Relaxed structures from a DFT study of a regular Si-O bond near the interface of SiO2 on the polar faces of 4H-SiC

They can include metastable forms and reference structures, such as a clean host or a free molecule. Learned potentials proposed many of the starting structures, and made any amorphous part.

A reaction's end (C91H10O64Si120), relaxed in r2SCAN:
285
Lattice="11.0972 0 0 -0.4268 11.089 0 -0.8096 0.6209 25.9901" pbc="T T T"
C 4.059 4.634 0.496
C 4.927 1.633 0.634
C 3.172 7.623 0.627
C 7.956 1.038 0.722
C 1.881 2.379 0.743
C 0.968 5.298 0.717
C 6.156 6.86 0.693
C 8.272 9.024 0.691
C 2.314 10.555 0.743
C 10.846 0.107 0.752
C 10.008 3.049 0.773
C 7.028 3.886 0.766
C 9.178 6.062 0.806
C 0.179 8.285 0.79
C 5.3 9.812 0.769
Si 3.62 2.896 1.22
Si 2.75 5.85 1.161
Si 6.591 2.171 1.335
Si 5.735 5.127 1.285
Si 7.85 7.318 1.344
Si 4.876 8.082 1.326
Si 1.891 8.814 1.332
Si 7.029 10.318 1.257
Si 4.029 11.039 1.347
Si 1.455 0.657 1.364
Si 0.6 3.575 1.37
Si 8.732 4.313 1.38
Si -0.23 6.581 1.423
Si 9.979 9.495 1.365
Si 9.628 1.361 1.481
C 3.611 2.893 3.148
C 2.742 5.837 3.114
C 1.46 0.663 3.244
C 6.586 2.145 3.222
C 0.61 3.603 3.248
C 5.721 5.106 3.184
C 7.868 7.314 3.224
C 4.872 8.067 3.207
C 1.896 8.8 3.219
C 9.991 9.515 3.246
C 7.026 10.306 3.178
C 4.026 11.031 3.226
C 9.593 1.382 3.316
C 8.727 4.35 3.251
C -0.23 6.566 3.276
Si 6.162 0.423 3.847
Si 3.175 1.173 3.842
Si 5.3 3.381 3.829
Si 2.331 4.118 3.808
Si 7.43 5.588 3.844
Si 4.44 6.335 3.811
Si 1.487 7.066 3.839
Si 6.584 8.566 3.826
Si 0.201 1.889 3.906
Si 8.289 2.627 3.879
Si 10.436 4.837 3.88
Si 9.574 7.799 3.877
Si 3.598 9.301 3.852
Si 0.609 10.022 3.866
Si 8.717 10.745 3.885
C 6.157 0.41 5.74
C 3.171 1.165 5.744
C 5.3 3.373 5.73
C 2.329 4.115 5.719
C 7.431 5.588 5.736
C 4.441 6.335 5.714
C 1.48 7.066 5.734
C 6.579 8.559 5.725
C 3.595 9.297 5.745
C 0.188 1.889 5.781
C 8.285 2.625 5.76
C 10.431 4.842 5.759
C 9.573 7.801 5.759
C 0.607 10.024 5.76
C 8.711 10.749 5.766
Si 5.717 5.104 6.349
Si 1.468 0.662 6.392
Si 9.566 1.389 6.377
Si 6.572 2.131 6.367
Si 3.599 2.885 6.374
Si 0.625 3.619 6.371
Si 8.716 4.354 6.366
Si 2.749 5.834 6.365
Si -0.231 6.571 6.363
Si 7.853 7.321 6.353
Si 4.872 8.059 6.358
Si 1.892 8.793 6.373
Si 9.997 9.526 6.389
Si 7.003 10.271 6.384
Si 4.023 11.02 6.376
C 9.562 1.385 8.249
C 6.565 2.121 8.249
C 8.717 4.352 8.246
C 5.712 5.105 8.232
C -0.232 6.573 8.241
C 7.848 7.327 8.228
C 1.462 0.663 8.282
C 3.597 2.878 8.273
C 0.625 3.616 8.251
C 2.741 5.829 8.258
C 4.869 8.055 8.253
C 1.886 8.793 8.259
C 9.993 9.531 8.273
C 6.999 10.274 8.275
C 4.016 11.015 8.271
Si 6.978 3.853 8.83
Si 9.141 6.11 8.831
Si 7.859 0.913 8.906
Si 4.866 1.645 8.929
Si 1.894 2.393 8.918
Si 10.021 3.096 8.855
Si 4.019 4.6 8.904
Si 1.036 5.334 8.897
Si 6.153 6.824 8.88
Si 3.16 7.555 8.888
Si 0.179 8.295 8.89
Si 8.278 9.038 8.898
Si 5.289 9.779 8.905
Si 2.314 10.515 8.906
Si -0.681 11.262 8.903
C 10.026 3.079 10.724
C 6.968 3.844 10.678
C 9.134 6.117 10.686
C 7.858 0.919 10.813
C 1.89 2.399 10.826
C 4.023 4.6 10.811
C 1.031 5.323 10.801
C 6.154 6.824 10.778
C 3.148 7.551 10.778
C 0.168 8.287 10.778
C 8.273 9.042 10.796
C 5.284 9.775 10.803
C 2.307 10.515 10.798
C -0.687 11.269 10.796
C 4.861 1.642 10.858
Si 8.71 4.348 11.115
Si 1.453 0.666 11.412
Si 6.587 2.162 11.44
Si 5.758 5.087 11.382
Si 2.741 5.828 11.432
Si -0.271 6.546 11.381
Si 7.861 7.308 11.424
Si 4.849 8.039 11.402
Si 1.868 8.788 11.407
Si 9.992 9.539 11.39
Si 6.995 10.281 11.423
Si 9.56 1.402 11.474
Si 3.584 2.892 11.494
Si 0.583 3.607 11.457
Si 4.004 10.989 11.472
C 8.712 4.334 12.84
C 10 9.55 13.25
C 1.457 0.667 13.272
C 5.802 5.076 13.262
C 2.759 5.832 13.336
C -0.291 6.504 13.264
C 4.827 8.015 13.281
C 1.843 8.783 13.287
C 6.981 10.287 13.3
C 6.599 2.181 13.359
C 0.54 3.604 13.416
C 7.875 7.307 13.387
C 4.002 10.969 13.403
C 9.546 1.398 13.495
C 3.566 2.91 13.464
Si 7.621 5.443 13.837
Si 9.643 7.81 13.85
Si 8.332 2.865 13.898
Si 5.335 3.41 13.95
Si 10.176 4.781 13.853
Si 4.524 6.283 13.877
Si 1.408 7.047 13.884
Si 6.501 8.571 13.892
Si 0.593 10.036 13.89
Si 6.149 0.443 13.962
Si 3.147 1.135 13.966
Si 0.197 1.853 14.009
Si 2.225 4.18 14.04
Si 3.527 9.197 14.002
Si 8.678 10.669 13.982
C 8.7 4.394 15.163
H 1.297 7.08 15.332
O 10.004 7.956 15.446
O 6.1 8.946 15.44
O 4.799 6.196 15.529
O 0.646 10.223 15.541
O 6.062 0.616 15.571
O 2.951 1.016 15.602
O 5.511 3.645 15.584
O 3.293 8.906 15.63
O 8.604 10.165 15.573
O 0.426 1.666 15.674
O 1.99 4.497 15.662
H 5.547 8.303 15.896
Si 1.524 0.547 16.235
H 8.684 4.445 16.249
Si 8.89 8.729 16.329
O 7.861 7.449 16.378
Si 5.181 4.931 16.502
H 7.102 7.406 16.961
Si 6.222 0.891 17.133
H 10.417 1.861 17.095
Si 2.403 5.144 17.098
O 2.495 6.762 17.135
Si 3.101 8.268 17.121
O 7.451 1.915 17.352
O 3.883 4.57 17.396
O 6.256 5.335 17.644
O 4.877 1.586 17.733
O 4.617 8.273 17.739
O 1.221 11.5 17.839
O 10.025 1.62 17.947
O 9.263 9.029 17.867
O 6.074 10.557 17.866
O 2.127 9.118 18.094
O 1.503 4.6 18.328
Si 8.626 2.238 18.416
O 8.744 3.857 18.594
Si 5.65 9.19 18.605
O 9.048 6.566 18.843
O 6.944 8.255 18.894
Si 8.569 8.104 19.012
Si 1.507 10.343 18.965
Si 4.553 2.283 19.161
O 2.982 2.63 19.325
Si 5.871 5.112 19.25
O 5.461 3.569 19.459
Si 8.712 5.156 19.565
Si 1.871 3.744 19.67
H 4.828 6.038 19.686
O 0.125 10.046 19.739
O 8.207 1.493 19.795
O 4.93 9.585 19.98
O 7.206 5.337 20.136
O 0.503 3.066 20.216
O 2.569 10.697 20.155
O 5.017 1.201 20.264
O 9.047 8.684 20.427
Si 4.117 10.802 20.657
O 9.773 4.931 20.752
O 2.432 4.706 20.877
Si -0.953 9.769 20.912
Si 8.696 1.223 21.307
Si -0.517 3.659 21.345
O 9.328 11.084 21.375
O 9.515 2.543 21.773
O 1.048 6.743 21.764
O 7.371 0.964 22.222
Si 1.663 5.297 22.184
O -0.188 9.089 22.165
O 4.552 10.701 22.211
O 0.438 4.257 22.531
Si 0.197 7.663 22.792
Si 5.644 11.55 23.074
O 9.96 6.822 23.209
O 2.557 5.564 23.502
O 5.231 1.592 23.832
O 8.834 4.463 24.087
O 1.142 7.895 24.089
O 4.077 3.704 24.207
O 2.626 1.571 24.35
O 9.768 2.034 24.315
O 5.096 5.984 24.312
O 3.939 8.176 24.266
O 6.676 8.251 24.268
O 2.384 10.105 24.321
O 8.711 10.374 24.324
O 6.167 10.663 24.305
O -0.001 11.24 24.323
Si 9.585 5.883 24.465
Si 3.685 5.186 24.605
Si 4.069 2.209 24.742
Si 5.327 7.511 24.817
Si 2.448 8.555 24.774
Si 7.317 9.672 24.829
Si 1.499 11.311 24.892
Si 9.633 11.625 24.88
Si 8.797 3.125 25.036
O 7.445 2.142 25.313
O -0.101 5.659 25.278
O 8.537 6.761 25.346
H 0.988 3.011 25.638
H 6.252 4.495 25.662
H -0.651 8.859 25.685
H 4.457 10.441 25.667

A reaction's end (C91H10O64Si120), relaxed in HSE06:
285
Lattice="11.0972 0 0 -0.4268 11.089 0 -0.8096 0.6209 25.9901" pbc="T T T"
C 4.052 4.637 0.512
C 3.161 7.627 0.637
C 7.958 1.05 0.745
C 4.929 1.637 0.66
C 0.963 5.303 0.734
C 6.149 6.865 0.713
C 8.267 9.034 0.714
C 10.844 0.117 0.78
C 1.881 2.384 0.774
C 10.008 3.055 0.804
C 7.027 3.893 0.79
C 9.179 6.07 0.816
C 0.176 8.293 0.817
C 5.3 9.82 0.794
C 2.312 10.564 0.773
Si 3.622 2.901 1.244
Si 2.745 5.854 1.182
Si 5.729 5.132 1.302
Si 4.869 8.088 1.342
Si 7.028 10.33 1.284
Si 1.453 0.665 1.393
Si 6.592 2.179 1.363
Si 0.601 3.582 1.399
Si 8.732 4.323 1.403
Si -0.232 6.587 1.447
Si 7.847 7.324 1.358
Si 1.889 8.821 1.353
Si 9.975 9.503 1.388
Si 4.029 11.046 1.372
Si 9.627 1.369 1.512
C 2.745 5.845 3.134
C 6.59 2.155 3.247
C 3.615 2.902 3.17
C 5.723 5.114 3.202
C 7.87 7.321 3.24
C 4.873 8.074 3.225
C 1.9 8.807 3.239
C 7.03 10.316 3.202
C 4.031 11.039 3.248
C 1.463 0.671 3.269
C 9.597 1.392 3.345
C 0.613 3.612 3.275
C 8.73 4.36 3.274
C -0.227 6.573 3.299
C 9.993 9.524 3.268
Si 5.305 3.39 3.849
Si 2.335 4.127 3.83
Si 4.443 6.342 3.829
Si 6.588 8.574 3.841
Si 6.166 0.434 3.868
Si 3.18 1.181 3.86
Si 0.205 1.899 3.93
Si 8.293 2.637 3.901
Si 10.439 4.846 3.902
Si 7.432 5.597 3.862
Si 1.491 7.074 3.857
Si 9.576 7.806 3.894
Si 3.602 9.31 3.869
Si 0.614 10.028 3.883
Si 8.722 10.755 3.908
C 5.309 3.384 5.747
C 2.335 4.125 5.741
C 4.45 6.343 5.732
C 6.588 8.568 5.739
C 6.167 0.424 5.758
C 3.181 1.175 5.757
C 0.197 1.9 5.803
C 8.293 2.637 5.781
C 10.436 4.851 5.78
C 7.438 5.598 5.753
C 1.486 7.074 5.75
C 9.58 7.809 5.774
C 3.603 9.307 5.76
C 0.619 10.031 5.772
C 8.722 10.762 5.788
Si 1.48 0.669 6.399
Si 9.577 1.405 6.4
Si 6.582 2.145 6.386
Si 3.609 2.893 6.385
Si 0.63 3.629 6.394
Si 8.722 4.365 6.385
Si 5.727 5.111 6.367
Si 2.756 5.845 6.38
Si -0.225 6.58 6.378
Si 7.863 7.328 6.369
Si 4.88 8.07 6.366
Si 1.903 8.8 6.387
Si 10.009 9.534 6.396
Si 7.011 10.283 6.394
Si 4.034 11.031 6.389
C 7.864 7.333 8.247
C 1.481 0.67 8.283
C 9.578 1.407 8.277
C 6.581 2.14 8.271
C 3.611 2.884 8.277
C 0.63 3.627 8.277
C 8.725 4.364 8.263
C 5.726 5.11 8.253
C 2.751 5.844 8.271
C -0.224 6.581 8.256
C 4.881 8.07 8.255
C 1.902 8.798 8.275
C 10.014 9.538 8.275
C 7.011 10.289 8.278
C 4.035 11.027 8.283
Si 7.871 0.925 8.916
Si 4.885 1.657 8.943
Si 1.909 2.398 8.915
Si 10.017 3.129 8.895
Si 7.003 3.866 8.869
Si 4.023 4.608 8.902
Si 1.046 5.349 8.911
Si 9.155 6.104 8.856
Si 6.156 6.838 8.877
Si 3.185 7.568 8.905
Si 0.194 8.298 8.901
Si 8.297 9.059 8.886
Si 5.307 9.789 8.912
Si 2.333 10.523 8.907
Si -0.66 11.268 8.899
C 6.994 3.863 10.735
C 9.149 6.112 10.719
C 7.88 0.931 10.817
C 1.913 2.399 10.809
C 10.016 3.131 10.783
C 4.015 4.606 10.794
C 1.043 5.341 10.811
C 6.153 6.841 10.762
C 3.189 7.567 10.804
C 0.191 8.285 10.793
C 8.298 9.071 10.766
C 5.31 9.789 10.811
C 2.335 10.519 10.79
C -0.656 11.271 10.78
C 4.892 1.656 10.874
Si 8.701 4.386 11.286
Si 7.869 7.34 11.342
Si 1.483 0.667 11.39
Si 9.596 1.411 11.437
Si 0.622 3.613 11.443
Si 5.73 5.104 11.354
Si 2.751 5.845 11.433
Si -0.26 6.548 11.419
Si 4.892 8.068 11.446
Si 1.899 8.795 11.407
Si 10.017 9.541 11.38
Si 7.019 10.293 11.421
Si 6.621 2.168 11.476
Si 3.603 2.9 11.49
Si 4.027 10.999 11.473
C 8.659 4.423 13.086
C 1.502 0.653 13.243
C 5.733 5.108 13.204
C 7.871 7.354 13.201
C 0.617 3.587 13.349
C 2.756 5.86 13.325
C -0.287 6.499 13.335
C 1.883 8.787 13.277
C 10.025 9.535 13.251
C 7.02 10.306 13.306
C 9.626 1.405 13.359
C 6.663 2.181 13.421
C 3.605 2.916 13.447
C 4.904 8.068 13.382
C 4.031 10.979 13.39
Si 7.427 5.637 13.742
Si 9.578 7.798 13.821
Si 3.179 1.141 13.946
Si 10.295 4.705 13.917
Si 4.496 6.316 13.895
Si 1.418 7.07 13.891
Si 6.639 8.573 13.923
Si 0.63 10.028 13.865
Si 8.744 10.76 13.893
Si 6.173 0.439 13.966
Si 0.257 1.839 13.957
Si 8.467 2.787 13.955
Si 5.368 3.429 13.953
Si 2.269 4.186 14.017
Si 3.552 9.22 14.024
H 1.288 7.152 15.34
C 9.484 3.714 15.375
O 7.299 5.657 15.39
O 4.668 6.171 15.52
O 9.459 7.904 15.457
O 0.693 10.175 15.51
O 8.756 10.52 15.531
O 6.059 0.421 15.582
O 2.974 1.003 15.574
O 0.447 1.595 15.615
O 5.524 3.652 15.572
O 2.003 4.48 15.629
O 6.965 8.61 15.557
O 3.328 8.939 15.641
H 7.859 6.242 15.904
H 8.79 4.31 15.956
H 10.139 3.198 16.064
Si 8.46 9.026 16.103
Si 1.555 0.507 16.195
Si 5.249 4.978 16.475
Si 6.205 0.743 17.143
H 10.333 1.568 17.113
Si 2.445 5.127 17.063
O 2.434 6.746 17.085
Si 3.076 8.235 17.099
O 7.444 1.759 17.318
O 3.926 4.581 17.361
O 4.877 1.464 17.734
O 6.237 5.345 17.704
O 8.723 8.937 17.668
O 4.533 8.182 17.785
O 1.225 11.475 17.798
O 6.052 10.405 17.87
O 9.99 1.492 18.008
O 2.088 9.09 18.058
O 1.54 4.58 18.292
Si 8.579 2.143 18.399
O 8.687 3.763 18.52
Si 5.559 9.069 18.643
O 8.907 6.468 18.683
Si 8.373 7.983 18.924
Si 1.48 10.312 18.927
Si 4.545 2.219 19.133
O 6.768 8.082 19.054
O 2.984 2.6 19.275
Si 5.835 5.048 19.276
O 5.471 3.486 19.413
Si 8.658 5.066 19.483
Si 1.886 3.718 19.629
O 0.069 10.016 19.646
O 8.126 1.465 19.796
H 4.784 5.921 19.79
O 4.84 9.548 19.991
O 7.193 5.231 20.147
O 0.519 3.03 20.158
O 9.059 8.581 20.239
O 2.503 10.664 20.153
O 4.958 1.16 20.272
O 9.762 4.856 20.637
Si 4.05 10.769 20.666
Si 10.089 9.685 20.802
O 2.43 4.663 20.86
Si 8.665 1.162 21.28
Si -0.521 3.604 21.27
O 9.233 10.968 21.29
O 9.55 2.452 21.718
O 1.053 6.7 21.76
O -0.247 9.012 22.064
O 7.353 0.938 22.224
Si 1.653 5.245 22.163
O 4.516 10.69 22.217
O 0.409 4.219 22.467
Si 0.194 7.636 22.761
Si 5.62 11.531 23.069
O 9.974 6.792 23.224
O 2.53 5.49 23.502
O 5.218 1.571 23.846
O 1.145 7.925 24.044
O 8.83 4.465 24.13
O 4.118 3.703 24.244
O 9.751 2.036 24.338
O 5.066 6 24.324
O 3.929 8.192 24.287
O 6.671 8.25 24.305
O 6.155 10.652 24.302
O 2.622 1.588 24.386
O 2.374 10.122 24.353
O 8.703 10.383 24.36
O -0.007 11.254 24.355
Si 9.59 5.88 24.493
Si 3.671 5.177 24.612
Si 4.076 2.207 24.765
Si 5.31 7.52 24.837
Si 2.433 8.568 24.778
Si 7.307 9.679 24.85
Si 1.493 11.328 24.922
Si 9.625 11.634 24.908
Si 8.792 3.125 25.071
O -0.101 5.671 25.313
O 7.443 2.146 25.36
O 8.552 6.766 25.374
H 0.989 3.015 25.67
H 6.248 4.501 25.686
H -0.654 8.868 25.713
H 4.462 10.451 25.691

A reaction's end (C91H10O64Si120), relaxed in HSE06:
285
Lattice="11.0972 0 0 -0.4268 11.089 0 -0.8096 0.6209 25.9901" pbc="T T T"
C 4.06 4.634 0.511
C 3.177 7.622 0.648
C 7.97 1.043 0.737
C 4.936 1.635 0.657
C 0.972 5.297 0.73
C 6.16 6.858 0.71
C 8.276 9.027 0.705
C 10.855 0.109 0.776
C 1.89 2.376 0.767
C 10.019 3.048 0.801
C 7.035 3.885 0.783
C 9.186 6.063 0.815
C 0.186 8.285 0.813
C 5.31 9.813 0.787
C 2.323 10.556 0.768
Si 3.629 2.895 1.24
Si 2.754 5.848 1.18
Si 5.738 5.124 1.297
Si 4.883 8.082 1.342
Si 7.039 10.322 1.276
Si 1.463 0.656 1.387
Si 6.6 2.17 1.355
Si 0.611 3.575 1.393
Si 8.74 4.314 1.397
Si -0.224 6.579 1.443
Si 7.857 7.317 1.354
Si 1.899 8.814 1.353
Si 9.984 9.495 1.381
Si 4.038 11.04 1.366
Si 9.637 1.36 1.505
C 2.752 5.832 3.128
C 6.597 2.14 3.239
C 3.622 2.888 3.165
C 5.729 5.101 3.196
C 7.877 7.31 3.235
C 4.881 8.063 3.222
C 1.906 8.796 3.237
C 7.036 10.303 3.193
C 4.037 11.027 3.243
C 1.471 0.658 3.265
C 9.604 1.377 3.338
C 0.622 3.598 3.268
C 8.736 4.346 3.267
C -0.22 6.561 3.293
C 10 9.511 3.261
Si 5.311 3.375 3.842
Si 2.343 4.114 3.822
Si 4.449 6.33 3.822
Si 1.499 7.061 3.85
Si 6.594 8.562 3.835
Si 6.173 0.418 3.861
Si 3.187 1.168 3.857
Si 0.212 1.884 3.923
Si 8.299 2.621 3.891
Si 10.446 4.832 3.891
Si 7.438 5.584 3.852
Si 9.582 7.794 3.886
Si 3.608 9.297 3.865
Si 0.619 10.016 3.88
Si 8.727 10.739 3.899
C 5.314 3.362 5.74
C 2.344 4.108 5.729
C 7.441 5.58 5.741
C 4.453 6.327 5.724
C 1.495 7.058 5.741
C 6.59 8.551 5.732
C 6.169 0.4 5.751
C 3.185 1.156 5.758
C 0.2 1.88 5.795
C 8.296 2.614 5.768
C 10.443 4.833 5.766
C 9.585 7.793 5.765
C 3.607 9.29 5.756
C 0.619 10.015 5.771
C 8.723 10.738 5.777
Si 1.482 0.652 6.4
Si 9.577 1.377 6.383
Si 6.586 2.118 6.376
Si 3.613 2.875 6.382
Si 0.641 3.612 6.375
Si 8.726 4.343 6.364
Si 5.728 5.093 6.351
Si 2.761 5.826 6.373
Si -0.215 6.563 6.36
Si 7.864 7.312 6.355
Si 4.884 8.052 6.364
Si 1.905 8.784 6.38
Si 10.01 9.515 6.394
Si 7.014 10.261 6.391
Si 4.037 11.009 6.388
C 0.644 3.608 8.249
C 8.729 4.335 8.238
C 5.723 5.088 8.23
C -0.212 6.565 8.231
C 7.861 7.315 8.229
C 1.48 0.651 8.288
C 9.573 1.367 8.256
C 6.581 2.101 8.259
C 3.612 2.864 8.278
C 2.753 5.819 8.267
C 4.883 8.047 8.256
C 1.902 8.781 8.267
C 10.01 9.516 8.277
C 7.012 10.259 8.28
C 4.036 11.001 8.285
Si 10.039 3.084 8.836
Si 6.989 3.834 8.826
Si 9.166 6.092 8.804
Si 7.871 0.889 8.921
Si 4.88 1.631 8.938
Si 1.908 2.382 8.918
Si 4.029 4.587 8.905
Si 1.043 5.328 8.9
Si 6.16 6.807 8.868
Si 3.178 7.544 8.892
Si 0.195 8.28 8.892
Si 8.294 9.031 8.896
Si 5.312 9.765 8.92
Si 2.332 10.503 8.91
Si -0.663 11.246 8.903
C 9.168 6.089 10.645
C 10.051 3.067 10.691
C 6.979 3.818 10.674
C 7.875 0.882 10.841
C 1.904 2.39 10.822
C 4.029 4.586 10.807
C 1.031 5.322 10.808
C 6.16 6.802 10.754
C 3.17 7.539 10.781
C 0.189 8.271 10.781
C 8.295 9.025 10.791
C 5.314 9.757 10.831
C 2.33 10.5 10.798
C -0.666 11.251 10.792
C 4.876 1.626 10.866
Si 8.731 4.326 11.07
Si 7.89 7.265 11.329
Si 1.474 0.654 11.4
Si 9.589 1.404 11.443
Si 6.604 2.133 11.448
Si 0.595 3.599 11.447
Si 5.764 5.067 11.367
Si 2.743 5.817 11.423
Si -0.272 6.545 11.403
Si 4.87 8.021 11.411
Si 1.893 8.773 11.405
Si 10.017 9.518 11.385
Si 3.596 2.881 11.495
Si 7.024 10.238 11.483
Si 4.026 10.973 11.481
C 8.742 4.304 12.792
C 5.806 5.052 13.247
C 7.919 7.216 13.189
C 1.484 0.657 13.256
C 2.743 5.827 13.31
C -0.316 6.533 13.33
C 4.853 7.993 13.308
C 1.876 8.768 13.28
C 10.029 9.538 13.251
C 9.589 1.439 13.397
C 6.625 2.137 13.373
C 0.553 3.607 13.398
C 4.028 10.947 13.404
C 3.577 2.903 13.458
C 7.034 10.195 13.452
Si 7.627 5.398 13.739
Si 10.182 4.773 13.837
Si 9.541 7.833 13.849
Si 6.595 8.344 13.848
Si 8.355 2.853 13.853
Si 5.351 3.38 13.944
Si 4.499 6.24 13.882
Si 1.411 7.049 13.889
Si 0.635 10.026 13.872
Si 8.789 10.773 13.943
Si 6.164 0.4 14.016
Si 3.17 1.123 13.958
Si 0.231 1.854 13.981
Si 2.227 4.184 14.037
Si 3.555 9.177 14.01
C 8.704 4.391 15.108
H 1.302 7.127 15.345
O 6.498 7.603 15.355
O 4.541 5.983 15.503
O 9.278 8.047 15.473
O 0.732 10.182 15.518
O 5.979 0.543 15.62
O 2.974 1.006 15.587
O 0.465 1.654 15.636
O 5.539 3.582 15.57
O 1.95 4.517 15.646
O 3.39 8.888 15.636
O 9.158 10.716 15.554
H 7.355 7.275 15.653
Si 1.549 0.529 16.209
H 8.675 4.433 16.193
H 6.643 8.817 16.327
Si 8.82 9.354 16.363
Si 5.105 4.83 16.496
O 7.236 9.569 16.486
H 10.385 1.839 17.057
Si 2.39 5.141 17.09
O 2.519 6.755 17.148
Si 3.154 8.254 17.132
Si 6.113 0.935 17.172
O 7.435 1.848 17.34
O 3.825 4.467 17.411
O 6.187 5.273 17.611
O 4.839 1.797 17.695
O 4.627 8.276 17.813
O 9.363 9.049 17.842
O 1.222 11.479 17.811
O 10.008 1.651 17.925
O 2.132 9.11 18.055
O 5.706 10.701 18.085
O 1.472 4.621 18.318
Si 8.598 2.245 18.388
O 8.682 3.871 18.525
O 8.978 6.582 18.71
Si 5.613 9.215 18.695
O 6.989 8.388 18.907
Si 1.528 10.328 18.942
Si 8.591 8.143 18.959
Si 4.507 2.337 19.183
Si 5.815 5.14 19.229
O 2.93 2.634 19.373
Si 8.662 5.183 19.481
O 5.376 3.629 19.567
H 4.798 6.11 19.629
Si 1.834 3.772 19.665
O 0.157 10.06 19.746
O 8.21 1.529 19.787
O 7.172 5.385 20.073
O 4.94 9.501 20.131
O 2.595 10.674 20.121
O 5.003 1.189 20.2
O 0.461 3.104 20.197
O 9.132 8.634 20.385
O 9.714 4.945 20.677
Si 4.127 10.799 20.657
O 2.393 4.74 20.867
Si -0.936 9.767 20.897
Si 8.696 1.234 21.292
Si -0.562 3.699 21.31
O 9.302 11.07 21.328
O 9.513 2.552 21.769
O 1.048 6.781 21.781
O 7.374 0.98 22.213
Si 1.638 5.322 22.179
O -0.202 9.11 22.183
O 4.517 10.798 22.227
O 0.383 4.311 22.496
Si 0.193 7.688 22.811
Si 5.651 11.585 23.079
O 9.97 6.831 23.24
O 2.535 5.546 23.507
O 5.274 1.625 23.881
O 8.842 4.467 24.126
O 1.14 7.912 24.107
O 4.065 3.707 24.228
O 9.777 2.037 24.338
O 5.08 5.989 24.327
O 3.937 8.179 24.29
O 6.674 8.254 24.298
O 6.177 10.664 24.286
O 2.649 1.564 24.373
O 2.387 10.107 24.351
O 8.717 10.381 24.355
O 0.008 11.254 24.354
Si 9.595 5.886 24.49
Si 3.669 5.189 24.611
Si 4.083 2.216 24.765
Si 5.322 7.512 24.835
Si 2.448 8.56 24.796
Si 7.317 9.681 24.84
Si 1.509 11.316 24.917
Si 9.64 11.631 24.905
Si 8.812 3.125 25.066
O -0.098 5.663 25.311
O 7.471 2.135 25.355
O 8.55 6.761 25.374
H 0.998 3.005 25.663
H 6.256 4.494 25.679
H -0.641 8.86 25.709
H 4.471 10.442 25.684
